Relaxed structures: P-62m TaN(10-10) on P-1 Mg2V2O7(001)

5 cells of TaN(10-10) on 3 of Mg2V2O7(001), with [1-216] along [1-10]; the film is strained by +3.9% and +0.0% in the plane and −1.3% along its normal. The learned potential PET-MAD placed the film on the substrate, for up to three pairs of terminations. DFT then relaxed up to 6 Å on each side of the interface, with the rest of the substrate held and the rest of the film rigid, and the same atoms of each slab alone.

The interface (24 Mg, 45 N, 84 O, 45 Ta and 24 V atoms), relaxed in r2SCAN+rVV10:
222
Lattice="-5.7073 5.3092 0 -9.0616 -5.3092 0 0 0 46.08" pbc="T T F"
O -11.35 -2.2 6.888
O -6.427 -2.2 6.888
O -7.211 3.109 6.888
O -8.09 -4.462 7.155
O -8.874 0.848 7.155
O -3.951 0.848 7.155
Mg -9.954 -0.825 7.466
Mg -5.032 -0.825 7.466
Mg -5.816 4.484 7.466
V -7.511 -3.041 7.845
V -8.295 2.268 7.845
V -3.372 2.268 7.845
O -8.781 -2.045 8.427
O -3.858 -2.045 8.427
O -4.642 3.264 8.427
O -11.106 -0.159 8.836
O -6.183 -0.159 8.836
O -1.26 -0.159 8.836
O -6.823 -3.276 9.51
O -7.607 2.033 9.51
O -2.684 2.033 9.51
V -11.566 0.669 10.161
V -6.643 0.669 10.161
V -1.72 0.669 10.161
Mg -8.324 -2.269 10.652
Mg -9.108 3.04 10.652
Mg -4.185 3.04 10.652
O -9.392 -4.024 10.939
O -10.177 1.285 10.939
O -5.254 1.285 10.939
O -12.509 -0.408 11.094
O -7.586 -0.408 11.094
O -2.663 -0.408 11.094
O -9.801 -1.459 11.925
O -4.878 -1.459 11.925
O -5.662 3.85 11.925
O -7.15 -3.164 12.177
O -7.935 2.145 12.177
O -3.012 2.145 12.177
Mg -13.925 0.385 12.387
Mg -9.002 0.385 12.387
Mg -4.079 0.385 12.387
V -10.719 -2.454 12.95
V -5.796 -2.454 12.95
V -6.58 2.856 12.95
O -9.667 -3.752 13.644
O -10.452 1.557 13.644
O -5.529 1.557 13.644
O -11.218 -1.549 14.224
O -6.295 -1.549 14.224
O -7.079 3.76 14.224
O -13.6 -0.055 14.396
O -8.677 -0.055 14.396
O -3.754 -0.055 14.396
V -8.974 -4.29 15.198
V -9.758 1.019 15.198
V -4.835 1.019 15.198
Mg -12.422 -1.066 15.708
Mg -7.499 -1.066 15.708
Mg -2.576 -1.066 15.708
O -8.188 -2.964 15.876
O -8.972 2.345 15.876
O -4.049 2.345 15.876
O -11.19 0.575 16.127
O -6.267 0.575 16.127
O -1.344 0.575 16.127
O -13.747 -0.063 16.968
O -8.824 -0.063 16.968
O -3.901 -0.063 16.968
O -11.042 -1.833 17.219
O -6.119 -1.833 17.219
O -6.904 3.476 17.219
Mg -6.808 -3.731 17.387
Mg -7.592 1.578 17.387
Mg -2.669 1.578 17.387
V -10.256 -0.507 17.897
V -5.333 -0.507 17.897
V -6.118 4.802 17.897
O -11.337 0.567 18.699
O -6.414 0.567 18.699
O -1.491 0.567 18.699
O -8.013 -3.248 18.871
O -8.797 2.061 18.871
O -3.874 2.061 18.871
O -9.563 -1.045 19.451
O -4.64 -1.045 19.451
O -5.424 4.264 19.451
V -8.511 -2.344 20.145
V -9.296 2.966 20.145
V -4.373 2.966 20.145
Mg -11.012 0.127 20.708
Mg -6.089 0.127 20.708
Mg -1.166 0.127 20.708
O -12.084 -1.649 20.936
O -7.144 -1.633 20.863
O -7.924 3.668 20.872
O -9.458 -3.317 21.194
O -10.211 1.954 21.175
O -5.313 1.974 21.166
O -12.562 0.982 21.84
O -7.574 0.915 21.949
O -2.644 0.916 22.013
O -4.937 -0.769 22.216
O -5.761 4.584 22.233
Mg -5.965 -2.517 22.309
Mg -6.76 2.782 22.349
Mg -10.925 -2.523 22.385
O -9.945 -0.673 22.352
V -13.516 0.112 22.932
V -3.527 -0.154 23.004
V -8.509 0.01 23.03
O -7.567 -1.421 23.512
O -8.211 3.792 23.507
O -12.505 -1.132 23.703
O -8.353 -4.174 24.228
O -5.85 -3.378 24.369
O -3.985 0.59 24.422
O -8.81 1.037 24.406
O -10.888 -3.12 24.47
O -6.416 2.107 24.489
V -7.281 -2.584 24.849
V -7.866 2.851 25.025
V -11.875 -1.935 25.148
Mg -5.569 0.696 25.486
Mg -9.773 -4.206 25.672
O -6.307 -1.177 25.789
Mg -10.288 1.202 25.788
O -1.476 -0.833 25.937
O -10.691 -0.775 25.972
O -9.398 2.991 26.018
O -8.618 -2.468 26.092
O -4.35 3.443 26.32
Ta -9.151 -1.253 27.529
Ta -3.063 -1.2 27.524
Ta -5.9 4.034 27.503
N -9.159 -4.643 27.647
Ta -11.968 -1.108 27.631
N -9.01 0.72 27.603
N -5.948 0.827 27.584
N -3.084 0.769 27.631
N -11.91 0.907 27.611
Ta -6.111 -1.118 27.666
Ta -7.668 -4.041 29.015
Ta -10.421 1.29 29.031
Ta -7.486 1.318 28.958
Ta -4.492 1.259 29.033
Ta -1.576 1.287 28.982
N -9.074 -2.383 29.226
N -8.886 2.948 29.219
N -5.909 2.938 29.233
N -12.031 -2.363 29.265
N -6.129 -2.38 29.293
N -6.045 0.258 30.239
N -9.197 -5.054 30.271
N -11.946 0.262 30.271
N -8.986 0.26 30.261
N -3.07 0.257 30.276
Ta -10.521 -1.349 30.489
Ta -7.567 -1.332 30.495
Ta -4.61 -1.342 30.5
Ta -7.364 3.967 30.483
Ta -4.411 3.96 30.497
Ta -9.147 -3.992 31.986
N -12.013 -1.931 31.984
N -9.062 -1.932 31.976
N -6.111 -1.926 31.988
Ta -11.898 1.325 31.991
Ta -8.94 1.319 31.985
Ta -5.994 1.316 31.978
Ta -3.03 1.324 31.993
N -8.853 3.376 31.98
N -5.91 3.371 31.978
Ta -10.523 -1.36 33.461
Ta -7.569 -1.36 33.461
Ta -4.615 -1.36 33.461
Ta -7.369 3.949 33.461
Ta -4.415 3.949 33.461
N -9.183 -5.051 33.717
N -11.937 0.258 33.717
N -8.983 0.258 33.717
N -6.029 0.258 33.717
N -3.075 0.258 33.717
N -12.038 -2.397 34.682
N -9.084 -2.397 34.682
N -6.13 -2.397 34.682
N -8.884 2.912 34.682
N -5.93 2.912 34.682
Ta -7.669 -4.003 34.943
Ta -10.422 1.306 34.943
Ta -7.468 1.306 34.943
Ta -4.515 1.306 34.943
Ta -1.561 1.306 34.943
N -9.163 -4.572 36.438
Ta -11.996 -1.327 36.4
Ta -9.042 -1.327 36.4
Ta -6.089 -1.327 36.4
Ta -3.135 -1.327 36.4
N -11.917 0.737 36.438
N -8.963 0.737 36.438
N -6.009 0.737 36.438
N -3.055 0.737 36.438
Ta -5.888 3.982 36.4
Ta -7.67 -3.95 37.908
Ta -10.424 1.359 37.908
Ta -7.47 1.359 37.908
Ta -4.516 1.359 37.908
Ta -1.562 1.359 37.908
N -12.026 -2.35 38.26
N -9.072 -2.35 38.26
N -6.119 -2.35 38.26
N -8.872 2.959 38.26
N -5.918 2.959 38.26
Ta -13.458 -1.101 39.121
Ta -10.504 -1.101 39.121
Ta -7.551 -1.101 39.121
Ta -4.597 -1.101 39.121
Ta -7.35 4.208 39.121
N -9.203 -4.966 39.176
N -11.957 0.343 39.176
N -9.003 0.343 39.176
N -6.049 0.343 39.176
N -3.095 0.343 39.176

The strained slab of P-62m TaN(10-10) alone (45 N and 45 Ta atoms), relaxed in r2SCAN+rVV10:
90
Lattice="-5.7073 5.3092 0 -9.0616 -5.3092 0 0 0 25.6" pbc="T T F"
Ta -11.98 -1.222 7.019
Ta -9.026 -1.222 7.019
Ta -6.072 -1.222 7.019
Ta -3.119 -1.222 7.019
Ta -5.872 4.087 7.019
N -9.144 -4.628 7.099
N -11.897 0.681 7.099
N -8.943 0.681 7.099
N -5.989 0.681 7.099
N -3.036 0.681 7.099
Ta -7.657 -4.032 8.446
Ta -10.41 1.277 8.446
Ta -7.456 1.277 8.446
Ta -4.503 1.277 8.446
Ta -1.549 1.277 8.446
N -12.013 -2.351 8.679
N -9.059 -2.351 8.679
N -6.105 -2.351 8.679
N -8.859 2.958 8.679
N -5.905 2.958 8.679
N -9.175 -5.043 9.73
N -11.929 0.266 9.73
N -8.975 0.266 9.73
N -6.021 0.266 9.73
N -3.067 0.266 9.73
Ta -10.505 -1.34 9.944
Ta -7.552 -1.34 9.944
Ta -4.598 -1.34 9.944
Ta -7.351 3.969 9.944
Ta -4.398 3.969 9.944
Ta -9.13 -3.986 11.443
N -12.002 -1.929 11.429
N -9.048 -1.929 11.429
N -6.094 -1.929 11.429
Ta -11.884 1.323 11.443
Ta -8.93 1.323 11.443
Ta -5.976 1.323 11.443
Ta -3.023 1.323 11.443
N -8.848 3.381 11.429
N -5.894 3.381 11.429
Ta -10.51 -1.357 12.913
Ta -7.556 -1.357 12.913
Ta -4.602 -1.357 12.913
Ta -7.356 3.952 12.913
Ta -4.402 3.952 12.913
N -9.17 -5.048 13.17
N -11.924 0.261 13.17
N -8.97 0.261 13.17
N -6.016 0.261 13.17
N -3.062 0.261 13.17
N -12.025 -2.394 14.134
N -9.071 -2.394 14.134
N -6.117 -2.394 14.134
N -8.87 2.915 14.134
N -5.917 2.915 14.134
Ta -7.656 -4 14.396
Ta -10.409 1.309 14.396
Ta -7.455 1.309 14.396
Ta -4.502 1.309 14.396
Ta -1.548 1.309 14.396
N -9.15 -4.569 15.891
Ta -11.983 -1.324 15.852
Ta -9.029 -1.324 15.852
Ta -6.075 -1.324 15.852
Ta -3.122 -1.324 15.852
N -11.904 0.74 15.891
N -8.95 0.74 15.891
N -5.996 0.74 15.891
N -3.042 0.74 15.891
Ta -5.875 3.985 15.852
Ta -7.657 -3.947 17.361
Ta -10.411 1.362 17.361
Ta -7.457 1.362 17.361
Ta -4.503 1.362 17.361
Ta -1.549 1.362 17.361
N -12.013 -2.347 17.712
N -9.059 -2.347 17.712
N -6.106 -2.347 17.712
N -8.859 2.962 17.712
N -5.905 2.962 17.712
N -9.19 -4.963 18.628
Ta -13.445 -1.098 18.573
Ta -10.491 -1.098 18.573
Ta -7.537 -1.098 18.573
Ta -4.584 -1.098 18.573
N -11.943 0.346 18.628
N -8.99 0.346 18.628
N -6.036 0.346 18.628
N -3.082 0.346 18.628
Ta -7.337 4.211 18.573

The interface (24 Mg, 45 N, 84 O, 45 Ta and 24 V atoms), relaxed in r2SCAN+rVV10:
222
Lattice="-5.7073 5.3092 0 -9.0616 -5.3092 0 0 0 46.08" pbc="T T F"
O -11.35 -2.2 6.713
O -6.427 -2.2 6.713
O -7.211 3.109 6.713
O -8.09 -4.462 6.981
O -8.874 0.848 6.981
O -3.951 0.848 6.981
Mg -9.954 -0.825 7.291
Mg -5.032 -0.825 7.291
Mg -5.816 4.484 7.291
V -7.511 -3.041 7.67
V -8.295 2.268 7.67
V -3.372 2.268 7.67
O -8.781 -2.045 8.252
O -3.858 -2.045 8.252
O -4.642 3.264 8.252
O -11.106 -0.159 8.662
O -6.183 -0.159 8.662
O -1.26 -0.159 8.662
O -6.823 -3.276 9.336
O -7.607 2.033 9.336
O -2.684 2.033 9.336
V -11.566 0.669 9.986
V -6.643 0.669 9.986
V -1.72 0.669 9.986
Mg -8.324 -2.269 10.478
Mg -9.108 3.04 10.478
Mg -4.185 3.04 10.478
O -9.392 -4.024 10.764
O -10.177 1.285 10.764
O -5.254 1.285 10.764
O -12.509 -0.408 10.919
O -7.586 -0.408 10.919
O -2.663 -0.408 10.919
O -9.801 -1.459 11.75
O -4.878 -1.459 11.75
O -5.662 3.85 11.75
O -7.15 -3.164 12.002
O -7.935 2.145 12.002
O -3.012 2.145 12.002
Mg -13.925 0.385 12.212
Mg -9.002 0.385 12.212
Mg -4.079 0.385 12.212
V -10.719 -2.454 12.775
V -5.796 -2.454 12.775
V -6.58 2.856 12.775
O -9.667 -3.752 13.469
O -10.452 1.557 13.469
O -5.529 1.557 13.469
O -11.218 -1.549 14.05
O -6.295 -1.549 14.05
O -7.079 3.76 14.05
O -13.6 -0.055 14.221
O -8.677 -0.055 14.221
O -3.754 -0.055 14.221
V -8.974 -4.29 15.023
V -9.758 1.019 15.023
V -4.835 1.019 15.023
Mg -12.422 -1.066 15.533
Mg -7.499 -1.066 15.533
Mg -2.576 -1.066 15.533
O -8.188 -2.964 15.701
O -8.972 2.345 15.701
O -4.049 2.345 15.701
O -11.19 0.575 15.953
O -6.267 0.575 15.953
O -1.344 0.575 15.953
O -13.747 -0.063 16.793
O -8.824 -0.063 16.793
O -3.901 -0.063 16.793
O -11.042 -1.833 17.045
O -6.119 -1.833 17.045
O -6.904 3.476 17.045
Mg -6.808 -3.731 17.213
Mg -7.592 1.578 17.213
Mg -2.669 1.578 17.213
V -10.256 -0.507 17.723
V -5.333 -0.507 17.723
V -6.118 4.802 17.723
O -11.337 0.567 18.525
O -6.414 0.567 18.525
O -1.491 0.567 18.525
O -8.013 -3.248 18.696
O -8.797 2.061 18.696
O -3.874 2.061 18.696
O -9.563 -1.045 19.277
O -4.64 -1.045 19.277
O -5.424 4.264 19.277
V -8.511 -2.344 19.971
V -9.296 2.966 19.971
V -4.373 2.966 19.971
Mg -11.012 0.127 20.534
Mg -6.089 0.127 20.534
Mg -1.166 0.127 20.534
O -7.902 3.669 20.651
O -12.089 -1.655 20.777
O -7.176 -1.644 20.759
O -9.47 -3.32 21.011
O -10.192 1.937 21.007
O -5.318 1.974 20.987
O -12.574 0.99 21.635
O -7.591 0.9 21.794
O -2.668 0.917 21.843
O -4.965 -0.787 21.957
Mg -5.934 -2.542 22.143
Mg -6.753 2.782 22.125
O -5.793 4.64 22.101
Mg -10.925 -2.54 22.213
O -9.945 -0.683 22.206
V -3.586 -0.179 22.782
V -13.572 0.233 22.768
V -8.577 0.097 22.91
O -8.313 3.711 23.195
O -12.593 -0.953 23.604
O -7.581 -1.174 23.675
O -8.392 -3.919 24.016
O -5.878 -3.231 24.111
O -4.1 0.431 24.227
O -8.931 1.299 24.164
O -6.457 2.105 24.199
O -11.023 -3.1 24.3
V -7.898 2.849 24.699
V -7.281 -2.506 24.802
V -11.827 -1.778 24.996
O -10.513 -0.648 25.299
Mg -9.823 -4.251 25.351
O -6.995 4.391 25.4
Mg -5.161 1.394 25.494
Mg -10.33 1.352 25.61
O -4.367 3.138 25.904
O -8.586 -2.208 26.198
O -6.074 -1.829 26.162
O -9.035 3.135 26.179
N -8.908 0.438 27.144
N -9.144 -4.899 27.182
N -3.141 0.4 27.169
N -11.878 0.504 27.184
N -5.981 0.498 27.163
Ta -10.4 -1.066 27.315
Ta -7.399 4.305 27.316
Ta -4.583 -1.071 27.405
Ta -7.489 -0.969 27.391
Ta -13.306 -0.883 27.397
N -5.879 3.551 28.739
Ta -9.141 -3.82 28.836
N -8.998 -1.761 28.826
N -3.106 -1.764 28.843
N -11.939 -1.746 28.779
N -6.065 -1.73 28.84
Ta -8.903 1.479 28.83
Ta -5.956 1.513 28.846
Ta -2.97 1.485 28.814
Ta -11.784 1.521 28.861
Ta -13.43 -1.193 30.301
Ta -10.467 -1.187 30.319
Ta -7.521 -1.188 30.334
Ta -4.564 -1.18 30.34
Ta -7.322 4.126 30.311
N -9.141 -4.881 30.569
N -11.883 0.428 30.573
N -8.936 0.426 30.582
N -5.98 0.437 30.581
N -3.025 0.438 30.572
N -11.987 -2.228 31.529
N -9.037 -2.235 31.54
N -6.082 -2.233 31.543
N -8.831 3.08 31.542
N -5.882 3.079 31.523
Ta -10.573 -3.836 31.782
Ta -7.62 -3.843 31.782
Ta -10.371 1.472 31.788
Ta -7.42 1.475 31.785
Ta -4.463 1.478 31.784
N -9.111 -4.427 33.269
Ta -11.947 -1.158 33.267
Ta -8.993 -1.158 33.267
Ta -6.039 -1.158 33.267
Ta -3.085 -1.158 33.267
N -11.864 0.883 33.269
N -8.91 0.883 33.269
N -5.957 0.883 33.269
N -3.003 0.883 33.269
Ta -5.839 4.151 33.267
Ta -10.57 -3.837 34.758
Ta -7.616 -3.837 34.758
Ta -10.37 1.473 34.758
Ta -7.416 1.473 34.758
Ta -4.462 1.473 34.758
N -11.986 -2.229 34.987
N -9.032 -2.229 34.987
N -6.078 -2.229 34.987
N -8.832 3.08 34.987
N -5.878 3.08 34.987
N -9.137 -4.875 35.998
N -11.891 0.434 35.998
N -8.937 0.434 35.998
N -5.983 0.434 35.998
N -3.029 0.434 35.998
Ta -13.425 -1.182 36.205
Ta -10.472 -1.182 36.205
Ta -7.518 -1.182 36.205
Ta -4.564 -1.182 36.205
Ta -7.318 4.127 36.205
Ta -9.098 -3.784 37.739
N -11.954 -1.745 37.715
N -9 -1.745 37.715
N -6.046 -1.745 37.715
N -3.093 -1.745 37.715
Ta -11.852 1.525 37.739
Ta -8.898 1.525 37.739
Ta -5.944 1.525 37.739
Ta -2.99 1.525 37.739
N -5.846 3.564 37.715
Ta -13.403 -0.903 39.024
Ta -10.449 -0.903 39.024
Ta -7.495 -0.903 39.024
Ta -4.542 -0.903 39.024
Ta -1.588 -0.903 39.024
N -9.174 -4.897 39.376
N -11.928 0.412 39.376
N -8.974 0.412 39.376
N -6.02 0.412 39.376
N -3.066 0.412 39.376

The strained slab of P-62m TaN(10-10) alone (45 N and 45 Ta atoms), relaxed in r2SCAN+rVV10:
90
Lattice="-5.7073 5.3092 0 -9.0616 -5.3092 0 0 0 25.6" pbc="T T F"
N -11.947 0.112 6.595
N -8.994 0.112 6.595
N -6.04 0.112 6.595
N -3.086 0.112 6.595
N -0.133 0.112 6.595
Ta -13.422 -1.059 7.07
Ta -10.468 -1.06 7.07
Ta -7.515 -1.06 7.07
Ta -4.561 -1.06 7.07
Ta -7.314 4.249 7.07
Ta -9.114 -3.927 8.257
Ta -11.867 1.382 8.257
Ta -8.913 1.382 8.257
Ta -5.96 1.382 8.257
Ta -3.006 1.382 8.257
N -11.989 -1.893 8.431
N -9.035 -1.893 8.431
N -6.082 -1.893 8.431
N -8.835 3.417 8.431
N -5.881 3.416 8.431
Ta -10.5 -1.286 9.887
Ta -7.546 -1.286 9.887
Ta -4.593 -1.286 9.887
Ta -7.346 4.024 9.887
Ta -4.392 4.024 9.887
N -9.154 -4.933 10.054
N -11.907 0.376 10.054
N -8.953 0.376 10.054
N -6 0.376 10.054
N -3.046 0.376 10.054
N -12.012 -2.326 11.088
N -9.059 -2.326 11.088
N -6.105 -2.326 11.088
N -8.858 2.984 11.088
N -5.904 2.984 11.088
Ta -7.639 -3.926 11.306
Ta -10.392 1.384 11.306
Ta -7.439 1.384 11.306
Ta -4.485 1.384 11.306
Ta -1.531 1.384 11.306
N -9.133 -4.513 12.804
Ta -11.969 -1.244 12.802
Ta -9.015 -1.244 12.802
Ta -6.061 -1.244 12.802
Ta -3.108 -1.244 12.802
N -11.887 0.796 12.804
N -8.933 0.796 12.804
N -5.979 0.796 12.804
N -3.025 0.796 12.804
Ta -5.861 4.065 12.802
Ta -7.639 -3.923 14.293
Ta -10.392 1.386 14.293
Ta -7.439 1.386 14.293
Ta -4.485 1.386 14.293
Ta -1.531 1.386 14.293
N -12.008 -2.315 14.522
N -9.055 -2.315 14.522
N -6.101 -2.315 14.522
N -8.854 2.994 14.522
N -5.9 2.994 14.522
N -9.16 -4.961 15.533
N -11.913 0.348 15.533
N -8.96 0.348 15.533
N -6.006 0.348 15.533
N -3.052 0.348 15.533
Ta -10.494 -1.268 15.74
Ta -7.54 -1.268 15.74
Ta -4.587 -1.268 15.74
Ta -7.34 4.041 15.74
Ta -4.386 4.041 15.74
Ta -9.121 -3.87 17.274
N -11.977 -1.831 17.25
N -9.023 -1.831 17.25
N -6.069 -1.831 17.25
Ta -11.874 1.439 17.274
Ta -8.921 1.439 17.274
Ta -5.967 1.439 17.274
Ta -3.013 1.439 17.274
N -8.823 3.478 17.25
N -5.869 3.478 17.25
Ta -13.426 -0.989 18.559
Ta -10.472 -0.989 18.559
Ta -7.518 -0.989 18.559
Ta -4.564 -0.989 18.559
Ta -7.318 4.321 18.559
N -9.197 -4.983 18.911
N -11.95 0.326 18.911
N -8.996 0.326 18.911
N -6.043 0.326 18.911
N -3.089 0.326 18.911

The interface (24 Mg, 45 N, 84 O, 45 Ta and 24 V atoms), relaxed in r2SCAN+rVV10:
222
Lattice="-5.7073 5.3092 0 -9.0616 -5.3092 0 0 0 46.08" pbc="T T F"
O -11.35 -2.2 6.83
O -6.427 -2.2 6.83
O -7.211 3.109 6.83
O -8.09 -4.462 7.097
O -8.874 0.848 7.097
O -3.951 0.848 7.097
Mg -9.954 -0.825 7.408
Mg -5.032 -0.825 7.408
Mg -5.816 4.484 7.408
V -7.511 -3.041 7.786
V -8.295 2.268 7.786
V -3.372 2.268 7.786
O -8.781 -2.045 8.369
O -3.858 -2.045 8.369
O -4.642 3.264 8.369
O -11.106 -0.159 8.778
O -6.183 -0.159 8.778
O -1.26 -0.159 8.778
O -6.823 -3.276 9.452
O -7.607 2.033 9.452
O -2.684 2.033 9.452
V -11.566 0.669 10.103
V -6.643 0.669 10.103
V -1.72 0.669 10.103
Mg -8.324 -2.269 10.594
Mg -9.108 3.04 10.594
Mg -4.185 3.04 10.594
O -9.392 -4.024 10.881
O -10.177 1.285 10.881
O -5.254 1.285 10.881
O -12.509 -0.408 11.035
O -7.586 -0.408 11.035
O -2.663 -0.408 11.035
O -9.801 -1.459 11.867
O -4.878 -1.459 11.867
O -5.662 3.85 11.867
O -7.15 -3.164 12.119
O -7.935 2.145 12.119
O -3.012 2.145 12.119
Mg -13.925 0.385 12.329
Mg -9.002 0.385 12.329
Mg -4.079 0.385 12.329
V -10.719 -2.454 12.891
V -5.796 -2.454 12.891
V -6.58 2.856 12.891
O -9.667 -3.752 13.585
O -10.452 1.557 13.585
O -5.529 1.557 13.585
O -11.218 -1.549 14.166
O -6.295 -1.549 14.166
O -7.079 3.76 14.166
O -13.6 -0.055 14.337
O -8.677 -0.055 14.337
O -3.754 -0.055 14.337
V -8.974 -4.29 15.14
V -9.758 1.019 15.14
V -4.835 1.019 15.14
Mg -12.422 -1.066 15.65
Mg -7.499 -1.066 15.65
Mg -2.576 -1.066 15.65
O -8.188 -2.964 15.818
O -8.972 2.345 15.818
O -4.049 2.345 15.818
O -11.19 0.575 16.069
O -6.267 0.575 16.069
O -1.344 0.575 16.069
O -13.747 -0.063 16.91
O -8.824 -0.063 16.91
O -3.901 -0.063 16.91
O -11.042 -1.833 17.161
O -6.119 -1.833 17.161
O -6.904 3.476 17.161
Mg -6.808 -3.731 17.329
Mg -7.592 1.578 17.329
Mg -2.669 1.578 17.329
V -10.256 -0.507 17.839
V -5.333 -0.507 17.839
V -6.118 4.802 17.839
O -11.337 0.567 18.641
O -6.414 0.567 18.641
O -1.491 0.567 18.641
O -8.013 -3.248 18.813
O -8.797 2.061 18.813
O -3.874 2.061 18.813
O -9.563 -1.045 19.393
O -4.64 -1.045 19.393
O -5.424 4.264 19.393
V -8.511 -2.344 20.087
V -9.296 2.966 20.087
V -4.373 2.966 20.087
Mg -11.012 0.127 20.65
Mg -6.089 0.127 20.65
Mg -1.166 0.127 20.65
O -12.049 -1.638 20.785
O -7.939 3.667 20.836
O -7.166 -1.646 20.885
O -9.452 -3.337 21.104
O -5.279 1.942 21.119
O -10.258 2.003 21.13
O -7.621 0.96 21.81
O -2.663 0.905 21.864
O -12.501 0.924 22.003
O -5.73 4.531 22.093
O -9.893 -0.716 22.193
Mg -6.73 2.786 22.242
Mg -10.898 -2.526 22.26
O -5.016 -0.689 22.309
Mg -6.032 -2.52 22.367
V -13.422 -0.171 22.943
V -8.552 0.066 22.899
V -3.585 0.014 22.959
O -12.432 -1.577 23.371
O -2.613 -1.36 23.551
O -7.568 -1.186 23.66
O -9.061 1.156 24.171
O -10.602 -3.22 24.325
O -3.878 1.122 24.319
O -6.545 2.01 24.308
O -13.953 0.468 24.375
O -6.001 -3.206 24.519
V -8.003 2.724 24.807
V -12.043 -2.504 24.869
V -7.015 -2.033 25.181
Mg -9.541 -4.187 25.639
O -11.148 -0.893 25.646
O -5.788 -0.707 25.603
Mg -10.445 1.065 25.622
Mg -5.269 1.212 25.665
O -8.617 -2.443 26.01
O -7.095 3.97 25.97
O -4.404 3.189 26.079
O -9.271 2.772 26.166
Ta -11.831 -1.182 27.422
Ta -2.852 -1.136 27.448
Ta -5.889 -1.188 27.499
Ta -8.752 -1.142 27.519
Ta -5.667 4.054 27.472
N -13.284 0.317 27.633
N -4.258 0.397 27.579
N -1.321 0.448 27.642
N -10.197 0.38 27.671
N -7.348 0.362 27.703
N -10.336 -2.279 28.531
N -7.405 -2.316 28.614
N -4.417 -2.272 28.616
N -7.209 3.026 28.593
N -4.241 2.989 28.65
Ta -8.928 -3.916 28.904
Ta -11.68 1.424 28.86
Ta -8.727 1.436 28.925
Ta -5.772 1.403 28.885
Ta -2.804 1.446 28.861
Ta -10.298 -1.224 30.319
Ta -13.258 -1.231 30.357
Ta -7.361 -1.23 30.36
Ta -4.387 -1.218 30.356
N -13.176 0.827 30.361
N -10.224 0.841 30.362
N -7.274 0.84 30.375
N -4.303 0.83 30.36
N -1.355 0.846 30.357
Ta -7.15 4.088 30.35
Ta -8.929 -3.882 31.844
Ta -11.682 1.415 31.838
Ta -8.727 1.422 31.85
Ta -5.772 1.419 31.842
Ta -2.815 1.417 31.837
N -10.343 -2.274 32.082
N -7.391 -2.284 32.098
N -4.434 -2.28 32.097
N -7.188 3.03 32.097
N -4.233 3.024 32.098
N -13.196 0.378 33.057
N -10.242 0.378 33.057
N -7.288 0.378 33.057
N -4.335 0.378 33.057
N -1.381 0.378 33.057
Ta -11.782 -1.24 33.311
Ta -8.828 -1.24 33.311
Ta -5.874 -1.24 33.311
Ta -2.92 -1.24 33.311
Ta -5.674 4.07 33.311
Ta -10.403 -3.852 34.779
Ta -7.449 -3.852 34.779
N -10.322 -1.812 34.808
N -7.368 -1.812 34.808
N -4.415 -1.812 34.808
Ta -10.203 1.457 34.779
Ta -7.249 1.457 34.779
Ta -4.295 1.457 34.779
N -7.168 3.498 34.808
N -4.214 3.498 34.808
Ta -11.782 -1.217 36.282
Ta -8.828 -1.217 36.282
Ta -5.874 -1.217 36.282
Ta -2.92 -1.217 36.282
Ta -5.674 4.092 36.282
N -13.2 0.395 36.48
N -10.246 0.395 36.48
N -7.292 0.395 36.48
N -4.338 0.395 36.48
N -1.385 0.395 36.48
N -10.345 -2.232 37.573
N -7.391 -2.232 37.573
N -4.438 -2.232 37.573
N -7.191 3.077 37.573
N -4.237 3.077 37.573
Ta -8.936 -3.921 37.778
Ta -11.69 1.388 37.778
Ta -8.736 1.388 37.778
Ta -5.782 1.388 37.778
Ta -2.828 1.388 37.778
N -13.176 0.758 39.114
N -10.222 0.758 39.114
N -7.268 0.758 39.114
N -4.314 0.758 39.114
N -1.361 0.758 39.114
Ta -13.275 -1.125 39.244
Ta -10.321 -1.125 39.244
Ta -7.367 -1.125 39.244
Ta -4.413 -1.125 39.244
Ta -7.167 4.184 39.244
